Relaxed structures from a DFT study of Al on Ga's site at the prismatic stacking fault on (11-20) in GaN (P63mc)

They can include metastable forms and reference structures, such as a clean host or a free molecule. Learned potentials proposed many of the starting structures, and made any amorphous part.

A guest at one site (AlGa119N120), relaxed in r2SCAN:
240
Lattice="10.3685 0 0 0 11.0286 0 -2.5921 0 24.0629" pbc="T T T"
Al 0.001 0.919 0.731
N 3.231 0.919 0.731
Ga 5.181 0.919 0.731
N 8.466 0.919 0.731
N 0.636 4.597 0.731
Ga 2.589 4.596 0.731
N 5.818 4.595 0.731
Ga 7.772 4.596 0.731
Ga -0.004 6.434 0.731
N 3.227 6.433 0.731
Ga 5.181 6.433 0.731
N 8.411 6.434 0.731
Ga 2.579 10.115 0.731
N 5.827 10.113 0.731
Ga 7.783 10.118 0.731
N 0.619 10.156 0.731
N 0.619 1.815 2.283
Ga 2.579 1.836 2.318
N 5.827 1.836 2.32
Ga 7.783 1.835 2.315
Ga -0.003 3.667 2.317
N 3.225 3.673 2.322
Ga 5.181 3.673 2.322
N 8.412 3.676 2.322
N 0.635 7.359 2.32
Ga 2.588 7.355 2.321
N 5.819 7.354 2.323
Ga 7.772 7.355 2.322
Ga -0.003 9.199 2.317
N 3.225 9.193 2.319
Ga 5.181 9.193 2.32
N 8.412 9.192 2.323
Ga -0.003 0.918 3.903
N 3.225 0.922 3.91
Ga 5.181 0.919 3.911
N 8.412 0.92 3.913
N 0.634 4.59 3.908
Ga 2.588 4.596 3.913
N 5.818 4.594 3.913
Ga 7.772 4.596 3.912
Ga -0.004 6.432 3.91
N 3.226 6.435 3.913
Ga 5.18 6.432 3.913
N 8.411 6.435 3.913
N 0.636 10.109 3.913
Ga 2.589 10.111 3.913
N 5.818 10.109 3.914
Ga 7.772 10.111 3.914
N 0.634 1.835 5.499
Ga 2.589 1.841 5.504
N 5.818 1.835 5.506
Ga 7.773 1.841 5.504
Ga -0.004 3.674 5.503
N 3.227 3.68 5.507
Ga 5.181 3.674 5.506
N 8.411 3.68 5.507
N 0.634 7.348 5.505
N 5.819 7.349 5.507
Ga 2.588 7.355 5.505
Ga 7.773 7.355 5.506
Ga -0.004 9.187 5.504
N 3.227 9.194 5.506
Ga 5.181 9.188 5.506
N 8.411 9.193 5.507
Ga -0.006 0.908 7.088
N 3.226 0.928 7.096
Ga 5.178 0.908 7.092
N 8.411 0.928 7.097
N 0.634 4.586 7.096
Ga 2.585 4.607 7.093
N 5.819 4.587 7.098
Ga 7.77 4.607 7.093
Ga -0.007 6.422 7.092
N 3.226 6.442 7.098
Ga 5.178 6.422 7.093
N 8.411 6.442 7.098
N 0.634 10.101 7.096
Ga 2.585 10.121 7.092
N 5.819 10.101 7.098
Ga 7.77 10.121 7.093
N 0.645 1.833 8.677
N 5.83 1.833 8.68
Ga 2.59 1.857 8.694
Ga 7.774 1.856 8.694
Ga -0.002 3.658 8.694
N 3.237 3.681 8.68
Ga 5.182 3.658 8.695
N 8.422 3.681 8.68
N 0.645 7.347 8.679
N 5.83 7.347 8.68
Ga 2.59 7.371 8.695
Ga 7.774 7.371 8.695
Ga -0.002 9.172 8.694
N 3.237 9.196 8.68
Ga 5.182 9.172 8.695
N 8.422 9.196 8.68
Ga 0.004 0.934 10.242
Ga 5.189 0.934 10.244
N 3.246 0.976 10.247
N 8.431 0.976 10.248
N 0.654 4.539 10.248
N 5.838 4.539 10.248
Ga 2.596 4.581 10.244
Ga 7.781 4.581 10.244
Ga 0.004 6.448 10.243
Ga 5.189 6.448 10.244
N 3.246 6.49 10.248
N 8.431 6.49 10.248
N 0.654 10.053 10.248
Ga 2.596 10.095 10.244
N 5.838 10.053 10.248
Ga 7.781 10.095 10.244
Ga 2.596 0.934 12.097
Ga 7.781 0.934 12.098
N 0.654 0.977 12.093
N 5.838 0.976 12.093
N 3.246 4.539 12.094
N 8.43 4.539 12.094
Ga 0.004 4.581 12.097
Ga 5.189 4.581 12.098
Ga 2.596 6.448 12.098
Ga 7.781 6.448 12.098
N 0.654 6.49 12.093
N 5.838 6.49 12.094
Ga 0.004 10.096 12.097
N 3.246 10.054 12.093
Ga 5.189 10.096 12.098
N 8.431 10.054 12.094
Ga -0.002 1.857 13.647
Ga 5.182 1.857 13.647
Ga 2.59 3.658 13.647
Ga 7.774 3.658 13.647
Ga -0.002 7.371 13.647
Ga 5.182 7.371 13.647
Ga 2.59 9.173 13.647
Ga 7.774 9.173 13.647
N 3.237 1.833 13.661
N 8.422 1.833 13.663
N 0.645 3.682 13.661
N 5.83 3.682 13.662
N 3.237 7.348 13.661
N 8.422 7.348 13.662
N 0.645 9.196 13.661
N 5.83 9.196 13.661
N 0.634 0.928 15.244
Ga 2.586 0.908 15.249
N 5.819 0.928 15.244
Ga -0.007 4.607 15.249
N 3.227 4.587 15.244
Ga 5.178 4.607 15.249
N 8.411 4.587 15.245
N 0.634 6.442 15.244
Ga 2.585 6.422 15.249
N 5.819 6.442 15.244
Ga 7.77 6.422 15.249
Ga -0.007 10.122 15.249
N 3.227 10.102 15.244
Ga 5.178 10.122 15.249
N 8.411 10.102 15.245
Ga 7.77 0.908 15.251
Ga -0.004 1.841 16.837
N 3.227 1.835 16.836
Ga 5.181 1.841 16.837
N 8.411 1.835 16.838
N 0.635 3.68 16.835
Ga 2.588 3.674 16.836
N 5.819 3.68 16.835
Ga 7.773 3.673 16.837
N 3.227 7.35 16.835
N 8.411 7.349 16.836
Ga -0.004 7.356 16.836
Ga 5.181 7.356 16.836
N 0.635 9.194 16.835
Ga 2.588 9.188 16.836
N 5.819 9.194 16.835
Ga 7.773 9.188 16.837
N 0.634 0.921 18.43
Ga 2.588 0.918 18.43
N 5.819 0.921 18.43
Ga 7.772 0.918 18.434
N -1.958 4.593 18.43
Ga -0.004 4.597 18.429
N 3.227 4.594 18.429
Ga 5.18 4.597 18.429
N 0.634 6.435 18.429
Ga 2.588 6.432 18.429
N 5.819 6.435 18.428
Ga 7.772 6.432 18.43
N -1.958 10.108 18.43
Ga -0.004 10.111 18.429
N 3.227 10.108 18.429
Ga 5.18 10.111 18.429
N -1.958 1.838 20.028
Ga -0.004 1.839 20.022
N 3.226 1.838 20.021
Ga 5.18 1.839 20.022
N 0.635 3.677 20.02
Ga 2.588 3.676 20.021
N 5.819 3.677 20.021
Ga 7.772 3.676 20.023
N -1.958 7.351 20.022
Ga -0.004 7.353 20.021
N 3.227 7.352 20.02
Ga 5.181 7.353 20.021
N 0.635 9.191 20.021
Ga 2.588 9.19 20.021
N 5.819 9.191 20.02
Ga 7.772 9.19 20.022
N 0.633 0.921 21.616
Ga 2.589 0.92 21.615
N 5.82 0.919 21.613
Ga 7.774 0.919 21.623
N -1.958 4.592 21.618
Ga -0.004 4.595 21.613
N 3.226 4.595 21.613
Ga 5.18 4.595 21.613
N 0.634 6.434 21.613
Ga 2.588 6.433 21.613
N 5.819 6.433 21.613
Ga 7.772 6.433 21.616
N -1.956 10.11 21.612
Ga -0.003 10.11 21.612
N 3.226 10.11 21.612
Ga 5.18 10.11 21.612
N -1.973 1.816 23.244
Ga -0.013 1.836 23.207
N 3.235 1.837 23.206
Ga 5.191 1.834 23.21
N 0.633 3.672 23.204
Ga 2.589 3.673 23.204
N 5.82 3.676 23.204
Ga 7.774 3.667 23.208
N -1.958 7.359 23.206
Ga -0.004 7.354 23.204
N 3.226 7.354 23.203
Ga 5.18 7.355 23.204
N 0.633 9.193 23.206
Ga 2.589 9.193 23.206
N 5.82 9.192 23.203
Ga 7.774 9.199 23.209

A guest at one site (AlGa119N120), relaxed in r2SCAN:
240
Lattice="10.3685 0 0 0 11.0286 0 -2.5921 0 24.0629" pbc="T T T"
Ga -0.003 0.921 0.729
N 3.228 0.92 0.731
Ga 5.182 0.928 0.725
N 8.41 0.922 0.728
N 0.644 4.594 0.728
Ga 2.599 4.592 0.724
N 5.804 4.573 0.691
Ga 7.764 4.593 0.727
Ga -0.003 6.43 0.731
N 3.228 6.433 0.731
Ga 5.182 6.425 0.726
N 8.41 6.43 0.731
N 0.635 10.111 0.731
Ga 2.589 10.112 0.731
N 5.819 10.116 0.728
Ga 7.773 10.112 0.73
N 0.635 1.838 2.322
Ga 2.589 1.839 2.323
N 5.821 1.838 2.322
Ga 7.774 1.839 2.322
Ga -0.003 3.677 2.319
N 3.228 3.677 2.322
Ga 5.182 3.677 2.312
N 8.41 3.679 2.319
N 5.819 7.349 2.317
N 0.635 7.352 2.322
Ga 2.589 7.352 2.321
Ga 7.773 7.352 2.321
Ga -0.004 9.19 2.322
N 3.227 9.191 2.322
Ga 5.181 9.19 2.318
N 8.411 9.191 2.322
Ga -0.003 0.918 3.914
N 3.227 0.92 3.914
Ga 5.181 0.918 3.912
N 8.412 0.921 3.914
N 0.635 4.594 3.913
Ga 2.589 4.597 3.912
N 5.819 4.594 3.906
Ga 7.773 4.597 3.912
Ga -0.004 6.433 3.914
N 3.227 6.435 3.914
Ga 5.18 6.433 3.911
N 8.411 6.435 3.914
N 0.635 10.108 3.914
Ga 2.589 10.111 3.914
N 5.819 10.107 3.912
Ga 7.773 10.111 3.913
N 0.635 1.835 5.507
Ga 2.589 1.841 5.506
N 5.819 1.835 5.506
Ga 7.773 1.841 5.506
Ga -0.003 3.674 5.506
N 3.227 3.68 5.506
Ga 5.181 3.674 5.502
N 8.411 3.68 5.506
N 0.635 7.349 5.508
N 5.819 7.349 5.506
Ga 2.589 7.355 5.506
Ga 7.773 7.356 5.506
Ga -0.003 9.188 5.507
N 3.227 9.194 5.508
Ga 5.181 9.188 5.505
N 8.411 9.194 5.507
Ga -0.006 0.908 7.094
N 3.227 0.928 7.099
Ga 5.178 0.908 7.093
N 8.411 0.928 7.098
N 0.635 4.587 7.098
Ga 2.586 4.607 7.093
N 5.819 4.587 7.095
Ga 7.77 4.607 7.093
Ga -0.006 6.422 7.094
N 3.227 6.442 7.099
Ga 5.178 6.422 7.093
N 8.411 6.442 7.098
N 0.635 10.102 7.099
Ga 2.586 10.121 7.094
N 5.819 10.101 7.098
Ga 7.77 10.121 7.094
N 0.646 1.833 8.681
N 5.83 1.833 8.68
Ga 2.59 1.857 8.696
Ga 7.774 1.857 8.695
Ga -0.002 3.658 8.695
N 3.238 3.682 8.681
Ga 5.182 3.658 8.694
N 8.422 3.682 8.68
N 0.646 7.347 8.681
N 5.83 7.347 8.68
Ga 2.59 7.371 8.696
Ga 7.774 7.371 8.696
Ga -0.002 9.172 8.696
N 3.238 9.196 8.681
Ga 5.182 9.172 8.695
N 8.422 9.196 8.681
Ga 0.005 0.934 10.245
Ga 5.189 0.934 10.245
N 3.247 0.976 10.249
N 8.431 0.976 10.249
N 0.655 4.539 10.249
N 5.839 4.539 10.248
Ga 2.597 4.581 10.245
Ga 7.781 4.581 10.244
Ga 0.005 6.448 10.245
Ga 5.189 6.448 10.244
N 3.247 6.49 10.249
N 8.431 6.49 10.249
N 0.655 10.054 10.249
Ga 2.597 10.096 10.245
N 5.839 10.054 10.249
Ga 7.781 10.096 10.245
Ga 2.597 0.934 12.099
Ga 7.781 0.934 12.098
N 0.655 0.976 12.094
N 5.839 0.976 12.094
N 3.247 4.539 12.095
N 8.431 4.539 12.094
Ga 0.005 4.581 12.099
Ga 5.189 4.581 12.098
Ga 2.597 6.448 12.099
Ga 7.781 6.448 12.098
N 0.654 6.49 12.094
N 5.839 6.49 12.094
Ga 0.005 10.095 12.099
N 3.247 10.053 12.095
Ga 5.189 10.095 12.098
N 8.431 10.053 12.094
Ga -0.002 1.857 13.648
Ga 5.182 1.857 13.648
Ga 2.59 3.658 13.649
Ga 7.774 3.658 13.648
Ga -0.002 7.371 13.648
Ga 5.182 7.371 13.648
Ga 2.59 9.172 13.648
Ga 7.774 9.172 13.647
N 3.238 1.833 13.663
N 8.422 1.833 13.662
N 0.646 3.682 13.663
N 5.83 3.682 13.663
N 3.238 7.347 13.663
N 8.422 7.348 13.662
N 0.646 9.196 13.662
N 5.83 9.196 13.662
N 0.635 0.928 15.245
N 5.819 0.928 15.245
Ga 7.77 0.908 15.25
N 3.227 4.587 15.248
N 8.411 4.587 15.245
N 0.635 6.442 15.245
N 5.819 6.442 15.245
Ga 7.77 6.422 15.25
Ga -0.006 10.121 15.25
N 3.227 10.101 15.246
Ga 5.178 10.121 15.25
N 8.411 10.102 15.245
Ga 2.586 0.908 15.25
Ga -0.006 4.607 15.25
Ga 5.178 4.607 15.25
Ga 2.586 6.422 15.251
Ga -0.003 1.841 16.837
N 3.227 1.835 16.837
Ga 5.181 1.841 16.837
N 8.412 1.835 16.836
N 0.635 3.68 16.837
Ga 2.589 3.674 16.842
N 5.819 3.68 16.837
Ga 7.773 3.674 16.838
N 3.227 7.349 16.837
N 8.411 7.349 16.836
Ga -0.003 7.355 16.837
Ga 5.181 7.356 16.837
N 0.635 9.194 16.836
Ga 2.589 9.188 16.838
N 5.819 9.194 16.836
Ga 7.773 9.188 16.837
N 0.635 0.92 18.429
Ga 2.589 0.918 18.431
N 5.82 0.921 18.429
Ga 7.773 0.918 18.429
N -1.958 4.594 18.43
Ga -0.004 4.597 18.431
N 3.227 4.594 18.437
Ga 5.181 4.597 18.431
N 0.635 6.435 18.429
Ga 2.588 6.432 18.432
N 5.819 6.435 18.429
Ga 7.773 6.433 18.429
N -1.957 10.108 18.429
Ga -0.003 10.111 18.429
N 3.227 10.107 18.431
Ga 5.18 10.111 18.429
N -1.958 1.838 20.02
Ga -0.003 1.839 20.02
N 3.229 1.838 20.021
Ga 5.181 1.839 20.021
N 0.636 3.677 20.021
Ga 2.59 3.677 20.031
N 5.818 3.679 20.024
Ga 7.774 3.677 20.024
N 3.227 7.349 20.026
N -1.957 7.352 20.021
Ga -0.003 7.352 20.022
Ga 5.181 7.352 20.022
N 0.635 9.191 20.021
Ga 2.589 9.19 20.025
N 5.819 9.191 20.021
Ga 7.773 9.19 20.021
N 0.636 0.92 21.612
Ga 2.59 0.928 21.617
N 5.818 0.922 21.615
Ga 7.774 0.921 21.614
N -1.949 4.594 21.615
Ga 0.007 4.592 21.619
Ga 5.172 4.593 21.616
N 0.636 6.433 21.612
Ga 2.59 6.425 21.617
N 5.818 6.43 21.612
Ga 7.774 6.43 21.612
N -1.957 10.111 21.612
Ga -0.004 10.112 21.612
N 3.227 10.116 21.615
Ga 5.181 10.112 21.613
N 3.212 4.573 21.652
N -1.949 1.842 23.203
Ga 0.007 1.847 23.203
Ga 5.172 1.844 23.203
N 3.212 1.885 23.203
N 0.69 3.677 23.203
Al 2.594 3.677 23.203
N 5.824 3.677 23.203
Ga 7.774 3.676 23.203
N -1.958 7.352 23.203
Ga -0.004 7.353 23.203
N 3.228 7.354 23.203
Ga 5.181 7.353 23.203
N 0.635 9.191 23.203
Ga 2.588 9.191 23.203
N 5.82 9.19 23.203
Ga 7.773 9.191 23.203
